Relaxed point defects in Sc2GeO5 (C2/c)

Each is one defect in a periodic cell, named by the atoms that it adds and removes. Nearby atoms may have rearranged, and its site needn't be the most stable one. Unless it was free, the lattice is the bulk crystal's, which may come from another functional.

Ge in place of one O atom (Ge13O59Sc24, charge -1, atomic moments summing to 0.6 μB), loosely relaxed in r2SCAN:
96
Lattice="-5.2448 0 8.6776 -6.9793 9.7997 -0.0896 -6.9793 -9.7997 -0.0896" pbc="T T T"
Sc -7.768 -1.519 -0.069
Sc -6.408 8.113 -0.078
O -9.838 2.756 0.256
O -10.181 -3.898 0.405
O -3.14 -0.659 0.428
O -7.746 -6.021 0.761
O -9.681 -1.215 0.884
O -13.477 0.283 0.89
O -7.684 0.544 0.857
O -2.537 1.958 0.993
O -6.623 3.346 1.054
O -9.069 5.271 1.06
Sc -9.752 -5.793 1.171
Sc -9.681 0.825 1.188
O -7.862 7.633 1.177
Ge -5.164 -4.419 1.37
Sc -2.825 -2.538 1.41
Ge -10.581 -2.597 1.515
O -7.183 -2.44 1.492
Ge -10.303 3.99 1.485
O -12.311 -2.283 1.563
Ge -3.52 0.6 1.568
O -5.208 1.07 1.626
Ge -13.017 0.691 2.533
O -11.304 1.107 2.495
O -11.396 -5.5 2.569
O -4.429 -1.613 2.639
Ge -6.132 3.893 2.65
Ge -5.987 -2.546 2.773
Sc -6.967 -5.666 2.907
Sc -13.973 -2.48 2.908
Sc -6.783 0.697 2.966
O -14.043 2.06 3.001
O -9.676 3.326 3.02
O -10.002 -3.017 3.119
O -2.776 0.318 3.141
O -8.913 -5.853 3.227
O -8.805 0.463 3.243
O -7.096 5.242 3.246
O -9.062 7.067 3.524
O -6.836 -1.193 3.733
O -13.472 -0.574 3.664
O -6.468 2.604 3.804
O -6.645 -3.765 3.94
Sc -8.877 -8.02 4.166
Sc -8.844 -1.662 4.205
Sc -10.177 1.51 4.235
Sc -10.361 -4.917 4.3
Sc -8.971 4.853 4.291
Sc -10.321 8.465 4.261
O -12.714 3.855 4.562
O -12.699 -2.686 4.731
O -5.451 0.557 4.826
O -10.318 -7.009 5.106
O -10.282 -0.648 5.185
O -12.062 1.227 5.182
O -9.155 2.907 5.347
O -9.31 -3.492 5.394
O -16.304 0.01 5.377
O -4.958 -2.082 5.48
Sc -12.299 -0.784 5.515
O -10.458 5.402 5.468
Sc -12.405 5.714 5.539
Sc -5.312 2.429 5.598
O -12.148 -5.25 5.661
Ge -13.051 2.577 5.699
Ge -6.132 -0.771 5.792
O -14.769 2.226 5.811
Ge -13.229 -3.839 5.927
O -7.84 -1.168 6.039
O -7.94 5.516 6.017
O -14.015 -1.051 6.759
O -14.014 5.219 6.789
Ge -15.716 -0.65 6.914
O -6.946 2.222 6.929
Ge -8.696 -4.009 6.953
Ge -8.672 2.557 6.989
Sc -16.358 2.446 7.153
O -16.765 -1.992 7.347
Sc -9.469 -0.86 7.283
O -12.402 2.922 7.302
Sc -9.631 5.733 7.348
O -9.742 -5.366 7.353
O -11.443 -7.347 7.53
O -5.667 -0.311 7.474
O -9.657 1.184 7.488
O -12.666 -3.445 7.56
O -11.502 -0.606 7.574
O -11.648 5.986 7.845
Sc -11.792 -5.304 8.007
O -9.03 -2.767 8.134
O -16.033 0.639 8.061
O -9.158 3.816 8.105
Sc -11.484 1.48 8.524
Sc -12.918 4.589 8.486
Sc -12.938 -8.296 8.553

Ge in place of one O atom (Ge13O59Sc24, charge -3, atomic moments summing to 0.7 μB), loosely relaxed in r2SCAN:
96
Lattice="-5.2448 0 8.6776 -6.9793 9.7997 -0.0896 -6.9793 -9.7997 -0.0896" pbc="T T T"
Sc -6.181 -4.324 0.123
O -2.83 -0.423 0.127
Sc -6.351 7.946 0.08
O -9.793 2.71 0.21
O -10.108 -3.895 0.45
O -9.524 5.311 0.374
O -7.646 0.508 0.811
O -7.521 -5.481 1.014
O -13.585 0.161 0.96
O -2.416 1.983 0.986
O -6.883 -2.652 1.11
Sc -2.89 -2.426 1.067
O -9.565 -1.25 1.083
O -6.758 3.306 1.106
Sc -9.653 -5.808 1.213
Sc -9.655 0.848 1.183
Ge -10.6 3.969 1.259
O -7.905 7.492 1.279
Ge -3.454 0.524 1.546
O -5.116 1.181 1.543
Ge -10.529 -2.636 1.598
O -12.238 -2.249 1.703
O -4.09 -1.176 2.234
O -11.35 1.234 2.375
O -11.41 -5.511 2.484
Ge -13.031 0.719 2.521
Ge -6.159 3.92 2.653
Ge -11.391 5.837 2.674
Ge -6.217 -2.544 2.774
Sc -6.835 0.807 2.893
O -9.71 3.641 2.857
Sc -6.978 -5.631 2.985
Sc -13.976 -2.449 3.028
O -14.02 2.082 3.037
O -2.632 0.508 3.141
O -8.819 1 3.121
O -10.003 -3.227 3.167
O -7.182 5.262 3.178
O -8.954 -6.005 3.264
O -7.192 -1.152 3.366
O -13.382 -0.533 3.704
O -6.376 2.611 3.803
O -7.206 -3.708 3.892
Sc -10.228 2.009 3.996
O -8.856 7.26 3.973
Sc -10.302 8.597 4.079
Sc -8.833 -7.931 4.227
Sc -10.43 -5.043 4.328
Sc -9.106 5.118 4.293
Sc -8.751 -2.225 4.406
O -12.686 3.775 4.567
O -12.729 -2.711 4.748
O -5.582 0.499 4.8
O -4.971 -2.09 5.227
O -10.231 -1.06 5.228
O -11.925 1.232 5.161
O -10.301 -6.998 5.264
O -9.112 3.101 5.275
Sc -12.402 5.69 5.282
O -12.237 -5.315 5.431
O -16.447 0.041 5.421
Sc -12.217 -0.823 5.487
O -9.341 -3.86 5.579
Sc -5.335 2.417 5.683
Ge -13.025 2.497 5.725
O -10.522 5.342 5.712
Ge -6.067 -0.841 5.835
Ge -13.211 -3.926 5.92
O -14.742 2.176 5.899
O -7.735 -1.359 6.034
O -7.936 5.513 6.096
O -13.937 5.287 6.676
O -14.045 -1.013 6.753
O -7.03 2.02 6.843
Ge -15.776 -0.676 6.885
Ge -8.685 2.601 6.894
Sc -9.475 -0.796 7.128
Ge -8.659 -4.171 7.216
Sc -16.551 2.369 7.21
O -9.734 1.245 7.289
O -12.361 2.931 7.301
O -16.75 -2.032 7.445
O -11.548 -7.7 7.514
O -12.568 -3.344 7.456
O -5.551 -0.593 7.495
O -11.503 -0.527 7.535
Sc -9.607 5.698 7.456
O -9.888 -5.39 7.711
O -9.358 -2.718 8.038
O -16.051 0.567 8.098
O -9.071 3.78 8.134
O -11.558 5.925 8.193
Sc -6.1 1.129 8.522
Sc -11.428 1.502 8.505
Sc -12.955 4.551 8.466
Sc -13.037 -1.404 8.553

Ge in place of one O atom (Ge13O59Sc24, charge -5, atomic moments summing to 0.8 μB), loosely relaxed in r2SCAN:
96
Lattice="-5.2448 0 8.6776 -6.9793 9.7997 -0.0896 -6.9793 -9.7997 -0.0896" pbc="T T T"
O -2.815 -0.394 0.086
Sc -6.389 7.92 0.107
O -9.665 2.731 0.203
Sc -6.092 -4.413 0.29
O -9.575 5.327 0.326
O -10.145 -3.893 0.457
O -7.609 0.479 0.812
O -7.649 -5.547 0.909
Sc -2.909 -2.44 1.037
O -13.584 0.157 0.956
O -2.413 1.977 0.993
O -6.853 -2.642 1.142
O -9.548 -1.251 1.071
O -6.771 3.29 1.117
Sc -9.629 -5.808 1.216
Sc -9.607 0.863 1.151
Ge -10.765 3.871 1.215
O -7.931 7.513 1.338
Ge -3.437 0.525 1.537
O -5.1 1.208 1.537
Ge -10.535 -2.62 1.593
O -12.244 -2.23 1.72
O -4.057 -1.13 2.174
O -11.311 1.146 2.373
O -11.442 -5.472 2.504
Ge -13.013 0.706 2.513
Ge -6.178 3.927 2.657
Ge -11.335 5.899 2.713
Ge -6.187 -2.528 2.804
Sc -6.904 -5.593 2.893
Sc -6.825 0.808 2.881
O -9.838 3.679 2.852
O -13.992 2.08 3.003
Sc -13.974 -2.455 3.074
O -8.794 1.076 3.087
O -10.01 -3.204 3.163
O -2.63 0.51 3.154
O -7.226 5.255 3.172
O -8.958 -5.986 3.251
O -7.218 -1.129 3.37
O -13.368 -0.534 3.71
O -6.373 2.61 3.804
O -7.201 -3.689 3.898
Sc -10.242 2.036 3.97
Sc -10.309 8.536 4.045
O -8.771 7.298 4.115
Sc -8.815 -7.894 4.183
Sc -10.423 -5.038 4.327
Sc -9.142 5.16 4.302
Sc -8.734 -2.222 4.393
O -12.664 3.757 4.55
O -12.728 -2.728 4.79
O -5.595 0.498 4.808
O -11.92 1.226 5.149
O -10.305 -7.008 5.232
O -10.222 -1.043 5.211
Sc -12.412 5.692 5.232
O -4.933 -2.082 5.34
O -9.112 3.108 5.256
O -12.246 -5.314 5.434
O -16.482 0.013 5.424
Sc -12.209 -0.829 5.492
O -9.326 -3.839 5.556
Sc -5.33 2.425 5.677
Ge -13.021 2.496 5.71
O -10.54 5.328 5.745
Ge -6.053 -0.833 5.865
O -14.738 2.155 5.876
Ge -13.204 -3.933 5.994
O -7.725 -1.352 6.031
O -7.936 5.497 6.143
O -13.932 5.266 6.648
O -14.055 -1.015 6.762
O -7.035 2.043 6.843
Ge -15.793 -0.686 6.883
Ge -8.693 2.62 6.881
Sc -9.462 -0.79 7.116
Ge -8.653 -4.168 7.203
Sc -16.54 2.374 7.187
O -9.736 1.254 7.265
O -12.363 2.909 7.296
O -11.537 -7.731 7.48
O -12.549 -3.356 7.513
O -16.764 -2.03 7.493
O -5.569 -0.583 7.533
O -11.497 -0.527 7.522
Sc -9.648 5.691 7.487
O -9.871 -5.412 7.601
O -9.355 -2.697 7.995
O -16.036 0.579 8.092
O -9.113 3.767 8.137
O -11.598 5.895 8.262
Sc -13.009 -1.464 8.547
Sc -6.097 1.155 8.53
Sc -11.417 1.5 8.503
Sc -13.04 4.497 8.478

Ge in place of one Sc atom (Ge13O60Sc23, charge +1), relaxed in r2SCAN:
96
Lattice="-5.2448 0 8.6776 -6.9793 9.7997 -0.0896 -6.9793 -9.7997 -0.0896" pbc="T T T"
Sc -7.661 -1.652 -0.087
Sc -7.642 4.96 -0.074
Sc -7.617 -8.211 -0.008
Sc -6.28 -4.94 -0.043
O -10.036 -3.822 0.308
O -10.26 2.687 0.266
O -3.112 -0.627 0.474
O -7.748 0.72 0.847
O -7.699 7.08 0.799
O -9.546 -1.171 0.85
O -7.75 -5.796 1.002
O -6.638 -3.048 1.046
O -13.693 0.141 1.039
O -6.606 3.507 1.015
O -9.484 5.22 0.994
O -2.487 2.002 1.068
Sc -9.748 -5.741 1.168
Sc -9.734 0.829 1.205
Sc -2.728 -2.535 1.287
Ge -10.504 -2.545 1.409
O -12.219 -2.196 1.481
Ge -10.561 3.926 1.506
Ge -3.533 0.668 1.581
O -5.24 1.092 1.569
O -5.254 -5.375 1.729
O -11.364 -5.265 2.443
O -11.392 1.094 2.539
Ge -6.072 -2.618 2.65
O -4.358 -2.234 2.626
Ge -13.095 0.658 2.618
Ge -6.05 3.976 2.603
Sc -13.827 -2.496 2.835
Sc -6.88 0.796 2.879
Sc -6.985 -5.746 3.026
O -9.883 -2.909 3.02
O -9.902 3.378 3.042
O -7.076 -1.236 3.104
O -3.08 0.299 3.239
O -14.152 1.973 3.166
O -7.118 5.266 3.156
O -8.842 7.235 3.2
O -8.897 0.582 3.26
O -9.016 -5.932 3.482
O -13.409 -0.652 3.733
O -6.393 2.684 3.734
O -6.546 -3.837 3.82
Sc -10.35 -4.608 4.175
Sc -8.883 -1.499 4.198
Sc -8.893 4.812 4.208
Sc -10.256 8.127 4.25
Sc -8.99 -8.177 4.333
Sc -10.327 1.541 4.315
O -12.572 -2.766 4.667
O -12.759 3.846 4.718
O -5.831 0.59 4.762
O -10.286 5.886 5.149
O -10.33 -0.533 5.199
O -16.064 -0.301 5.194
O -11.992 -5.339 5.323
O -9.278 -3.37 5.399
O -5.095 -1.999 5.45
O -12.205 1.255 5.396
O -9.187 2.979 5.36
Sc -12.322 -0.81 5.548
Sc -12.309 5.744 5.526
Sc -5.402 2.434 5.573
O -10.384 -7.612 5.704
Ge -13.064 -4.001 5.821
Ge -6.145 -0.669 5.93
Ge -13.21 2.627 5.897
O -7.798 5.39 5.928
O -7.852 -1.071 5.986
O -14.955 2.309 6.038
O -13.95 5.465 6.841
Ge -8.687 -3.98 6.944
O -13.951 -1.102 6.857
Ge -15.647 -0.635 6.858
O -6.885 2.288 7.003
Ge -8.635 2.589 6.989
Sc -9.45 5.777 7.242
Sc -9.481 -0.826 7.316
Ge -16.54 2.486 7.288
O -9.692 -5.396 7.368
O -12.53 -3.534 7.43
O -16.679 -1.966 7.377
O -5.557 -0.169 7.52
O -9.655 1.241 7.489
O -12.567 3.089 7.458
O -11.481 -0.644 7.641
O -11.45 5.92 7.578
O -16.157 0.703 7.901
O -11.284 -7.13 8.066
O -9.14 -2.767 8.131
O -9.098 3.868 8.095
Sc -11.531 1.624 8.51
Sc -11.546 8.109 8.509

Ge in place of one Sc atom (Ge13O60Sc23, charge -1), loosely relaxed in r2SCAN:
96
Lattice="-5.2448 0 8.6776 -6.9793 9.7997 -0.0896 -6.9793 -9.7997 -0.0896" pbc="T T T"
Sc -7.668 -1.569 -0.055
Sc -7.552 5.063 0.264
O -10.196 -3.876 0.449
O -3.084 -0.581 0.434
O -10.13 2.667 0.429
O -7.674 -5.874 0.821
O -7.715 0.525 0.841
O -7.789 7.277 0.812
O -13.661 0.241 0.94
O -9.483 -1.301 1.025
O -2.481 2.039 0.972
O -6.689 -3.033 1.078
O -6.666 3.248 1.051
O -9.491 5.275 1.144
Sc -9.671 -5.739 1.204
Sc -9.716 0.747 1.212
Sc -2.767 -2.461 1.32
Ge -10.585 -2.574 1.55
O -12.238 -1.992 1.527
Ge -3.53 0.728 1.501
O -5.223 -5.353 1.616
O -5.247 1.042 1.591
Ge -10.521 3.924 1.589
O -6.748 5.435 2.328
Ge -13.058 0.634 2.536
O -11.327 0.892 2.533
O -11.243 -5.7 2.581
O -4.427 -1.996 2.556
Ge -6.006 3.866 2.565
Ge -6.073 -2.571 2.66
Sc -13.948 -2.441 2.808
Sc -6.868 0.798 2.92
Sc -6.807 -5.717 2.95
O -14.003 2.041 3.035
O -10.057 -3.051 3.163
O -7.105 -1.247 3.198
O -2.99 0.469 3.158
O -10.253 3.312 3.213
O -8.944 7.536 3.217
O -8.798 -5.894 3.292
O -8.851 0.588 3.272
O -13.503 -0.574 3.716
O -6.414 -3.831 3.817
O -6.509 2.719 3.803
Sc -10.35 8.528 4.14
Sc -8.859 -7.992 4.195
Sc -8.909 -1.65 4.215
Sc -10.263 -4.976 4.321
Sc -10.318 1.46 4.293
Ge -9.033 4.546 4.38
O -12.914 -2.711 4.677
O -5.635 0.558 4.732
O -12.846 3.887 4.741
O -10.298 -7.039 5.197
O -10.341 -0.667 5.197
O -12.127 -5.251 5.311
O -16.257 -0.043 5.306
O -12.144 1.217 5.34
O -9.158 -3.53 5.392
O -5.019 -2.033 5.424
O -9.237 2.853 5.401
O -10.366 5.372 5.423
Sc -12.377 -0.835 5.516
Sc -5.325 2.502 5.608
Sc -12.319 5.705 5.639
Ge -13.186 -3.955 5.878
Ge -6.102 -0.694 5.887
O -14.836 2.203 5.909
Ge -13.121 2.592 5.873
O -7.819 -1.096 5.951
O -7.838 5.308 6.2
O -13.972 -1.035 6.863
Ge -15.683 -0.632 6.862
O -6.955 2.168 6.918
Ge -8.631 -3.94 7.029
Ge -8.66 2.568 7.041
O -13.899 5.512 7.038
Sc -16.445 2.493 7.228
O -16.675 -2.009 7.3
Sc -9.486 -0.814 7.284
Sc -9.515 5.712 7.333
O -12.488 -3.406 7.403
O -12.495 3.042 7.433
O -9.692 -5.271 7.502
O -5.536 -0.196 7.474
O -9.674 1.213 7.537
O -11.467 -7.163 7.577
O -11.481 -0.625 7.607
O -11.476 6.024 7.784
O -9.172 -2.693 8.144
O -16.088 0.583 8.059
O -9.141 3.813 8.168
Sc -11.554 1.552 8.502
Sc -11.528 8.135 8.502
Sc -12.872 -8.136 8.576
Sc -11.504 -4.841 8.555
